Relaxed surfaces of Ta2Ni4O9 (Pbcn)

Miller indices refer to the conventional cell with roughly a = 8.7 Å, b = 5.1 Å, c = 14.2 Å. A slab's termination, or an adsorbate's site, needn't be the most stable one. Unless it was free, the lattice is the bulk crystal's, which may come from another functional.

A (100) slab (16 Ni, 36 O and 8 Ta atoms), relaxed in RPBE:
60
Lattice="5.1651 0 0 0 14.5603 0 0 0 22.3224" pbc="T T F"
O 1.538 1.185 7.407
O 3.627 8.465 7.407
O 3.235 3.64 7.63
O 1.303 5.827 7.594
O 1.93 10.92 7.63
O 3.862 13.108 7.594
Ni 0.022 0.02 7.669
Ni 4.938 4.551 7.744
Ni 5.143 7.3 7.669
Ni 0.227 11.831 7.744
Ta 2.505 2.126 8.65
Ta 2.66 9.406 8.65
O 4.206 1.221 8.945
O 4.104 6.042 8.863
O 0.959 8.502 8.945
O 1.061 13.322 8.863
O 0.934 3.601 8.99
O 4.231 10.881 8.99
Ta 2.375 5.155 9.102
Ta 2.79 12.435 9.102
O 3.172 3.625 10.244
O 1.993 10.905 10.244
Ni 0.027 0.027 10.448
O 1.622 1.394 10.413
Ni 5.013 2.697 10.426
Ni 5.138 7.307 10.448
O 3.543 8.674 10.413
Ni 0.152 9.978 10.426
O 1.66 6.21 10.462
O 3.505 13.49 10.462
Ni 2.61 0.027 11.875
O 4.204 1.394 11.91
Ni 2.43 2.697 11.896
O 4.243 6.21 11.86
Ni 2.556 7.307 11.875
O 0.961 8.674 11.91
Ni 2.735 9.978 11.896
O 0.923 13.49 11.86
O 0.59 3.625 12.079
O 4.575 10.905 12.079
Ta 4.958 5.155 13.22
Ta 0.207 12.435 13.22
O 3.517 3.601 13.333
O 1.648 10.881 13.333
O 1.623 1.221 13.377
O 3.542 8.502 13.377
O 1.522 6.042 13.46
O 3.644 13.322 13.46
Ta 5.088 2.126 13.672
Ta 0.077 9.406 13.672
Ni 2.356 4.551 14.578
Ni 2.809 11.831 14.578
Ni 2.605 0.02 14.654
O 0.652 3.64 14.692
O 3.886 5.827 14.729
Ni 2.56 7.3 14.654
O 4.513 10.92 14.692
O 1.279 13.108 14.729
O 4.12 1.185 14.916
O 1.045 8.465 14.916

A (100) slab with H added as an adsorbate (1 H, 32 Ni, 72 O and 16 Ta atoms, net moment 1 μB), relaxed in RPBE with the first 60 atoms held:
121
Lattice="10.3302 0 0 0 14.5603 0 0 0 22.3224" pbc="T T F"
O 1.538 1.185 6.157
O 6.703 1.185 6.157
O 3.627 8.465 6.157
O 8.793 8.465 6.157
O 1.303 5.827 6.344
O 6.468 5.827 6.344
O 3.862 13.108 6.344
O 9.027 13.108 6.344
Ni 0.022 0.02 6.419
Ni 5.187 0.02 6.419
O 3.235 3.64 6.38
O 8.4 3.64 6.38
Ni 5.143 7.3 6.419
Ni 10.308 7.3 6.419
O 1.93 10.92 6.38
O 7.095 10.92 6.38
Ni 4.938 4.551 6.494
Ni 10.103 4.551 6.494
Ni 0.227 11.831 6.494
Ni 5.392 11.831 6.494
Ta 2.505 2.126 7.4
Ta 7.67 2.126 7.4
Ta 2.66 9.406 7.4
Ta 7.825 9.406 7.4
O 4.104 6.042 7.613
O 9.269 6.042 7.613
O 1.061 13.322 7.613
O 6.226 13.322 7.613
O 4.206 1.221 7.695
O 9.371 1.221 7.695
O 0.934 3.601 7.74
O 6.099 3.601 7.74
O 0.959 8.502 7.695
O 6.125 8.502 7.695
O 4.231 10.881 7.74
O 9.396 10.881 7.74
Ta 2.375 5.155 7.852
Ta 7.54 5.155 7.852
Ta 2.79 12.435 7.852
Ta 7.955 12.435 7.852
O 3.172 3.625 8.994
O 8.337 3.625 8.994
O 1.993 10.905 8.994
O 7.158 10.905 8.994
Ni 0.027 0.027 9.198
Ni 5.192 0.027 9.198
O 1.622 1.394 9.163
O 6.787 1.394 9.163
Ni 5.013 2.697 9.176
Ni 10.178 2.697 9.176
O 1.66 6.21 9.212
O 6.825 6.21 9.212
Ni 5.138 7.307 9.198
Ni 10.303 7.307 9.198
O 3.543 8.674 9.163
O 8.708 8.674 9.163
Ni 0.152 9.978 9.176
Ni 5.317 9.978 9.176
O 3.505 13.49 9.212
O 8.67 13.49 9.212
Ni 2.609 0.052 10.619
Ni 7.758 0.062 10.608
Ni 2.437 2.711 10.647
Ni 7.604 2.715 10.644
O 4.242 6.219 10.613
O 9.415 6.216 10.618
Ni 2.558 7.305 10.633
Ni 7.716 7.278 10.644
Ni 7.867 9.945 10.64
Ni 2.746 9.99 10.65
O 0.956 13.484 10.626
O 6.08 13.502 10.628
O 4.21 1.394 10.672
O 9.377 1.388 10.663
O 0.962 8.708 10.708
O 6.136 8.664 10.671
O 9.674 10.952 10.748
O 0.596 3.623 10.828
O 5.762 3.634 10.821
O 4.58 10.905 10.845
Ta 0.116 12.339 11.82
Ta 4.968 5.166 11.968
Ta 10.137 5.152 11.971
Ta 5.38 12.435 11.981
O 1.623 1.221 12.132
O 6.803 1.238 12.111
O 3.53 3.606 12.086
O 8.692 3.598 12.092
O 3.542 8.516 12.131
O 1.631 10.919 12.097
O 6.816 10.872 12.098
O 1.528 6.044 12.21
O 6.704 6.044 12.187
O 8.749 8.529 12.164
O 8.84 13.305 12.248
O 3.643 13.28 12.3
Ta 5.122 2.15 12.412
Ta 10.258 2.121 12.427
Ta 5.253 9.389 12.429
Ta 0.127 9.364 12.471
Ni 2.367 4.554 13.331
Ni 7.541 4.571 13.331
Ni 7.975 11.82 13.348
Ni 7.772 0.027 13.404
Ni 2.706 0.119 13.416
O 0.665 3.635 13.444
O 5.841 3.659 13.434
Ni 2.581 7.288 13.424
Ni 7.742 7.295 13.417
O 9.728 10.955 13.426
Ni 2.846 11.767 13.367
O 3.906 5.828 13.483
O 9.074 5.829 13.483
O 4.529 10.893 13.479
O 6.451 13.099 13.489
O 1.286 13.145 13.586
O 4.197 1.225 13.713
O 9.308 1.165 13.68
O 1.052 8.45 13.746
O 6.214 8.442 13.669
H 0.775 13.1 14.41

A (100) slab with O added as an adsorbate (32 Ni, 73 O and 16 Ta atoms), relaxed in RPBE with the first 60 atoms held:
121
Lattice="10.3302 0 0 0 14.5603 0 0 0 22.3224" pbc="T T F"
O 1.538 1.185 6.157
O 6.703 1.185 6.157
O 3.627 8.465 6.157
O 8.793 8.465 6.157
O 1.303 5.827 6.344
O 6.468 5.827 6.344
O 3.862 13.108 6.344
O 9.027 13.108 6.344
Ni 0.022 0.02 6.419
Ni 5.187 0.02 6.419
O 3.235 3.64 6.38
O 8.4 3.64 6.38
Ni 5.143 7.3 6.419
Ni 10.308 7.3 6.419
O 1.93 10.92 6.38
O 7.095 10.92 6.38
Ni 4.938 4.551 6.494
Ni 10.103 4.551 6.494
Ni 0.227 11.831 6.494
Ni 5.392 11.831 6.494
Ta 2.505 2.126 7.4
Ta 7.67 2.126 7.4
Ta 2.66 9.406 7.4
Ta 7.825 9.406 7.4
O 4.104 6.042 7.613
O 9.269 6.042 7.613
O 1.061 13.322 7.613
O 6.226 13.322 7.613
O 4.206 1.221 7.695
O 9.371 1.221 7.695
O 0.934 3.601 7.74
O 6.099 3.601 7.74
O 0.959 8.502 7.695
O 6.125 8.502 7.695
O 4.231 10.881 7.74
O 9.396 10.881 7.74
Ta 2.375 5.155 7.852
Ta 7.54 5.155 7.852
Ta 2.79 12.435 7.852
Ta 7.955 12.435 7.852
O 3.172 3.625 8.994
O 8.337 3.625 8.994
O 1.993 10.905 8.994
O 7.158 10.905 8.994
Ni 0.027 0.027 9.198
Ni 5.192 0.027 9.198
O 1.622 1.394 9.163
O 6.787 1.394 9.163
Ni 5.013 2.697 9.176
Ni 10.178 2.697 9.176
O 1.66 6.21 9.212
O 6.825 6.21 9.212
Ni 5.138 7.307 9.198
Ni 10.303 7.307 9.198
O 3.543 8.674 9.163
O 8.708 8.674 9.163
Ni 0.152 9.978 9.176
Ni 5.317 9.978 9.176
O 3.505 13.49 9.212
O 8.67 13.49 9.212
Ni 2.608 0.038 10.622
Ni 7.772 0.026 10.625
O 4.244 6.206 10.585
O 9.424 6.209 10.616
Ni 2.545 7.295 10.639
Ni 7.731 7.306 10.622
O 0.963 8.68 10.648
Ni 2.721 9.972 10.644
O 0.923 13.489 10.611
O 6.079 13.489 10.616
O 4.191 1.426 10.684
O 9.377 1.395 10.661
Ni 2.436 2.724 10.666
Ni 7.617 2.695 10.655
O 6.109 8.662 10.668
Ni 7.89 9.976 10.653
O 0.595 3.628 10.804
O 5.753 3.627 10.812
O 4.565 10.877 10.842
O 9.74 10.895 10.835
Ta 4.99 5.136 11.908
Ta 10.184 5.187 11.986
O 1.605 6.089 12.014
Ta 0.212 12.439 11.976
Ta 5.385 12.423 11.983
O 1.642 1.22 12.118
O 6.78 1.241 12.133
O 8.718 3.621 12.082
O 8.708 8.505 12.113
O 1.65 10.882 12.082
O 6.811 10.878 12.087
O 3.485 3.648 12.156
O 6.69 6.047 12.198
O 3.517 8.428 12.229
O 3.651 13.311 12.221
O 8.813 13.323 12.215
Ta 5.072 2.132 12.445
Ta 10.289 2.159 12.408
Ta 0.08 9.408 12.409
Ta 5.201 9.376 12.43
Ni 7.541 4.56 13.316
Ni 2.811 11.824 13.336
Ni 7.978 11.827 13.329
Ni 2.612 0.016 13.407
Ni 7.788 0.045 13.396
O 0.743 3.68 13.386
O 5.831 3.653 13.429
O 9.063 5.843 13.45
Ni 7.733 7.309 13.397
O 4.512 10.912 13.448
O 9.685 10.911 13.445
Ni 2.424 4.694 13.462
O 3.928 5.853 13.456
Ni 2.51 7.209 13.513
O 1.28 13.109 13.48
O 6.456 13.119 13.476
O 9.309 1.214 13.644
O 1.066 8.429 13.613
O 4.13 1.175 13.688
O 6.218 8.466 13.658
O 1.772 5.944 14.584
